Relaxed structures from a DFT study of the aqueous cleavage of the Si-Si bond of SiH(SiH3)2-SiH3 (a cluster model of silicon) by two HF; 3 further explicit waters, its parts already together

They can include metastable forms and fragments. Learned potentials proposed many of the starting structures.

The reactants' complex (2 F, 18 H, 3 O and 4 Si atoms, singlet), relaxed in B3LYP-D4 in a continuum of water:
27
pbc="F F F"
Si -1.437 -1.491 -1.829
Si -1.077 -0.67 0.338
Si 0.333 -2.127 1.517
Si -3.127 -0.493 1.466
F 2.818 0.476 1.191
F 0.518 3.32 -0.609
O 2.413 -0.198 -1.437
O 1.355 2.324 1.736
O 0.696 1.638 -2.303
H -0.147 -1.738 -2.526
H -2.18 -2.777 -1.757
H -2.236 -0.534 -2.638
H -0.456 0.677 0.258
H 1.563 -2.439 0.744
H -0.39 -3.403 1.769
H 0.724 -1.548 2.829
H -2.928 0.004 2.854
H -3.782 -1.826 1.537
H -4.043 0.443 0.762
H 0.602 2.599 -1.355
H 1.007 2.704 0.894
H 2.566 -0.026 -0.483
H 2.042 -1.094 -1.477
H 2.19 1.244 1.428
H 0.575 2.005 2.218
H 1.34 0.929 -2.003
H 1.06 2.003 -3.125

The products' complex (2 F, 18 H, 3 O and 4 Si atoms, singlet), relaxed in B3LYP-D4 in a continuum of water:
27
pbc="F F F"
Si -1.641 -1.192 -1.68
Si 0.62 -0.55 -1.607
Si 1.144 1.144 -0.061
Si -1.04 2.682 -3.426
F 0.959 0.097 -3.101
F 0.099 -1.683 0.742
O -1.268 -0.758 2.424
O 0.614 -0.546 4.242
O 2.254 -1.853 2.467
H -1.788 -2.657 -1.482
H -2.412 -0.486 -0.625
H -2.234 -0.841 -2.999
H 1.546 -1.705 -1.528
H -0.054 1.507 0.739
H 1.612 2.361 -0.778
H 2.221 0.707 0.866
H 0.353 3.171 -3.543
H -1.975 3.833 -3.499
H -1.342 1.734 -4.525
H 0.482 -1.087 5.036
H -1.568 0.127 2.159
H -1.223 2.004 -2.119
H -0.566 -1.244 1.501
H -0.628 -0.624 3.194
H 1.297 -1.025 3.707
H 1.583 -1.85 1.751
H 2.956 -1.266 2.146

An intermediate (2 F, 18 H, 3 O and 4 Si atoms, singlet), relaxed in B3LYP-D4 in a continuum of water:
27
pbc="F F F"
Si 1.097 -2.786 -0.843
Si 1.736 -0.626 -0.193
Si 2.392 -0.341 2.044
Si 1.134 1.245 -1.47
F 3.394 -0.737 -0.825
F -2.241 2.674 0.944
O -2.189 -0.801 -0.695
O -2.89 1.502 -1.225
O -0.997 0.997 2.08
H -0.046 -2.738 -1.802
H 0.621 -3.562 0.339
H 2.168 -3.597 -1.492
H 0.148 -0.514 0.384
H 2.161 1.059 2.502
H 1.604 -1.222 2.953
H 3.833 -0.637 2.292
H 0.649 2.34 -0.582
H 2.216 1.823 -2.32
H 0.001 0.915 -2.384
H -2.574 0.481 -1.034
H -2.648 2.04 -0.404
H -2.094 -1.354 -1.488
H -1.285 -0.757 -0.29
H -2.362 1.85 -1.967
H -0.549 0.399 1.421
H -1.691 1.927 1.459
H -1.587 0.42 2.594
